Relaxed structures: Fm-3m Ag(111) on P42/mnm SnO2(110)

12 cells of Ag(111) on 4 of SnO2(110), with [3-2-1] along [1-11]; the film is strained by +2.2% and −2.7% in the plane and +0.3% along its normal. The learned potential PET-MAD placed the film on the substrate, for up to three pairs of terminations. DFT then relaxed up to 6 Å on each side of the interface, with the rest of the substrate held and the rest of the film rigid, and the same atoms of each slab alone.

The interface (Ag60O96Sn48), relaxed in r2SCAN+rVV10:
204
Lattice="3.2048 6.7203 0 -9.6145 6.7203 0 0 0 44.8" pbc="T T F"
O -0.001 0 7.064
O -6.411 6.721 7.064
O -3.206 6.721 7.064
O -0.001 6.721 7.064
O -1.602 2.111 8.237
O -4.808 4.6 8.235
O -1.603 4.6 8.235
O 1.602 4.6 8.235
Sn -8.012 6.716 8.23
Sn -4.808 6.716 8.23
Sn -1.603 6.716 8.23
Sn 1.602 6.716 8.23
O -8.012 8.831 8.237
O -4.807 8.831 8.237
O -1.602 8.831 8.237
O -4.808 11.32 8.235
Sn -3.206 3.356 8.5
Sn -0.001 3.356 8.5
Sn -6.411 10.076 8.5
Sn -3.206 10.076 8.5
O -6.408 6.716 9.677
O -3.203 6.716 9.677
O 0.001 6.716 9.677
O -6.408 13.437 9.677
O -3.205 3.359 10.493
O -0.001 3.359 10.493
O -6.41 10.08 10.493
O -3.205 10.08 10.493
Sn -6.41 6.718 11.724
Sn -3.205 6.718 11.724
Sn 0 6.718 11.724
Sn 3.205 6.718 11.724
O -1.602 1.313 11.77
Sn -1.603 3.358 11.813
Sn 1.602 3.358 11.813
O -4.807 5.403 11.772
O -1.602 5.403 11.772
O 1.602 5.403 11.772
O -8.012 8.033 11.77
O -4.807 8.033 11.77
O -1.602 8.033 11.77
Sn -4.808 10.078 11.813
Sn -1.603 10.078 11.813
O -4.807 12.123 11.772
O -3.205 3.36 13.07
O 0 3.36 13.07
O -6.41 10.08 13.07
O -3.205 10.08 13.07
O 0 0 13.818
O -6.41 6.72 13.818
O -3.205 6.72 13.818
O 0 6.72 13.818
O -1.602 2.054 15.124
Sn -3.205 3.36 15.124
Sn 0 3.36 15.124
O -4.807 4.666 15.124
O -1.602 4.666 15.124
O 1.602 4.666 15.124
Sn -8.012 6.72 15.124
Sn -4.807 6.72 15.124
Sn -1.602 6.72 15.124
Sn 1.602 6.72 15.124
O -8.012 8.774 15.124
O -4.807 8.774 15.124
O -1.602 8.774 15.124
Sn -6.41 10.08 15.124
Sn -3.205 10.08 15.124
O -4.807 11.386 15.124
O 0 0 16.43
O -6.41 6.72 16.43
O -3.205 6.72 16.43
O 0 6.72 16.43
O -3.205 3.36 17.178
O 0 3.36 17.178
O -6.41 10.08 17.178
O -3.205 10.08 17.178
Sn 0 0 18.484
O -1.602 1.306 18.484
Sn -4.807 3.36 18.484
Sn -1.602 3.36 18.484
Sn 1.602 3.36 18.484
O -4.807 5.414 18.484
O -1.602 5.414 18.484
O 1.602 5.414 18.484
Sn -6.41 6.72 18.484
Sn -3.205 6.72 18.484
Sn 0 6.72 18.484
O -8.012 8.026 18.484
O -4.807 8.026 18.484
O -1.602 8.026 18.484
Sn -4.807 10.08 18.484
O -4.807 12.134 18.484
O -3.205 3.36 19.79
O 0 3.36 19.79
O -6.41 10.08 19.79
O -3.205 10.08 19.79
O 0 0 20.538
O -6.41 6.72 20.538
O -3.205 6.72 20.538
O 0 6.72 20.538
O -1.607 2.05 21.836
Sn -3.206 3.36 21.836
Sn -0.004 3.356 21.828
O -4.804 4.671 21.834
O -1.604 4.668 21.831
O 1.597 4.666 21.834
Sn -4.811 6.723 21.839
Sn -1.602 6.72 21.832
Sn 1.605 6.717 21.84
O -8.014 8.769 21.836
O -4.801 8.774 21.835
O -1.602 8.771 21.833
Sn -6.409 10.081 21.822
Sn -3.2 10.084 21.829
O -4.803 11.392 21.835
Sn -8.012 6.721 21.858
O -6.4 6.72 23.179
O -3.203 6.71 23.158
O -0.003 6.728 23.16
O 3.196 6.719 23.177
O -6.408 10.082 23.844
O -3.206 3.364 23.884
O -0.02 3.357 23.867
O -3.184 10.089 23.871
Sn -4.806 3.362 25.202
Sn -1.604 3.359 25.198
Sn 1.597 3.357 25.153
O 1.581 5.416 25.229
Sn -6.408 6.744 25.245
Sn -3.202 6.722 25.194
Sn -0.002 6.72 25.2
O -8.031 8.025 25.215
O -4.782 8.026 25.231
Sn -4.801 10.086 25.156
O -4.788 12.138 25.223
Sn -6.41 13.421 25.242
O -1.608 1.302 25.305
O -4.8 5.421 25.321
O -1.609 5.424 25.26
O -1.6 8.018 25.26
O -6.41 10.074 26.391
O -3.203 3.352 26.502
O 0.016 3.408 26.48
O -3.221 10.043 26.491
Ag 0.719 5.084 28.232
Ag -4.3 5.69 28.225
Ag -1.652 6.746 28.198
Ag -6.713 7.303 28.183
Ag 1.001 7.808 28.225
Ag -4.017 8.418 28.25
Ag -6.202 12.923 28.19
Ag 0.465 2.215 28.377
Ag -1.934 3.966 28.43
Ag -1.351 9.528 28.433
Ag -3.76 11.291 28.356
Ag -6.45 10.112 28.519
Ag -7.785 5.989 30.629
Ag -0.037 6.544 30.62
Ag -5.114 7.126 30.615
Ag -0.568 0.942 30.651
Ag -2.936 2.61 30.695
Ag -0.276 3.755 30.668
Ag -5.346 4.33 30.671
Ag -2.708 5.446 30.662
Ag -2.432 8.23 30.661
Ag -7.508 8.77 30.687
Ag -4.794 9.908 30.69
Ag -7.253 11.608 30.67
Ag -1.338 2.421 33.02
Ag 1.332 3.542 33.02
Ag -3.742 4.101 33.02
Ag -1.071 5.222 33.02
Ag -6.146 5.782 33.02
Ag 1.599 6.342 33.02
Ag -3.475 6.902 33.02
Ag -8.549 7.462 33.02
Ag -0.804 8.022 33.02
Ag -5.878 8.582 33.02
Ag -3.208 9.702 33.02
Ag -5.611 11.382 33.02
Ag 0.302 2.218 35.368
Ag -2.102 3.898 35.368
Ag 0.569 5.018 35.368
Ag -4.505 5.578 35.368
Ag -1.834 6.698 35.368
Ag -6.909 7.258 35.368
Ag 0.836 7.818 35.368
Ag -4.238 8.378 35.368
Ag -1.567 9.498 35.368
Ag -6.642 10.058 35.368
Ag -3.971 11.178 35.368
Ag -6.375 12.858 35.368
Ag -0.726 0.901 37.737
Ag -3.13 2.582 37.737
Ag -0.459 3.702 37.737
Ag -5.534 4.262 37.737
Ag 2.211 4.822 37.737
Ag -2.863 5.382 37.737
Ag -7.937 5.942 37.737
Ag -0.192 6.502 37.737
Ag -5.266 7.062 37.737
Ag -2.596 8.182 37.737
Ag -7.67 8.742 37.737
Ag -4.999 9.862 37.737

The strained slab of Fm-3m Ag(111) alone (Ag60), relaxed in r2SCAN+rVV10:
60
Lattice="3.2048 6.7203 0 -9.6145 6.7203 0 0 0 23.04" pbc="T T F"
Ag 0.472 2.267 6.805
Ag -1.932 3.948 6.805
Ag 0.738 5.068 6.804
Ag -4.336 5.627 6.803
Ag -1.666 6.748 6.805
Ag -6.739 7.309 6.805
Ag 1.006 7.867 6.804
Ag -4.068 8.428 6.805
Ag -1.397 9.548 6.805
Ag -6.471 10.108 6.803
Ag -3.802 11.228 6.804
Ag -6.204 12.907 6.805
Ag -0.555 0.947 9.171
Ag -2.958 2.627 9.171
Ag -0.288 3.748 9.171
Ag -5.362 4.309 9.171
Ag -2.691 5.428 9.171
Ag -7.765 5.988 9.171
Ag -0.019 6.548 9.171
Ag -5.095 7.107 9.171
Ag -2.424 8.228 9.171
Ag -7.498 8.789 9.17
Ag -4.827 9.907 9.171
Ag -7.231 11.588 9.171
Ag -1.321 2.427 11.52
Ag 1.349 3.547 11.52
Ag -3.725 4.107 11.52
Ag -1.054 5.227 11.52
Ag -6.129 5.787 11.52
Ag 1.616 6.347 11.52
Ag -3.458 6.907 11.52
Ag -8.532 7.467 11.52
Ag -0.787 8.027 11.52
Ag -5.862 8.587 11.52
Ag -3.191 9.707 11.52
Ag -5.595 11.387 11.52
Ag 0.319 2.223 13.868
Ag -2.085 3.904 13.868
Ag 0.586 5.024 13.868
Ag -4.488 5.584 13.868
Ag -1.818 6.704 13.868
Ag -6.892 7.264 13.868
Ag 0.853 7.824 13.868
Ag -4.221 8.384 13.868
Ag -1.551 9.504 13.868
Ag -6.625 10.064 13.868
Ag -3.954 11.184 13.868
Ag -6.358 12.864 13.868
Ag -0.71 0.907 16.237
Ag -3.113 2.587 16.237
Ag -0.443 3.707 16.237
Ag -5.517 4.267 16.237
Ag 2.228 4.827 16.237
Ag -2.846 5.387 16.237
Ag -7.92 5.947 16.237
Ag -0.175 6.507 16.237
Ag -5.25 7.067 16.237
Ag -2.579 8.188 16.237
Ag -7.653 8.748 16.237
Ag -4.983 9.867 16.237
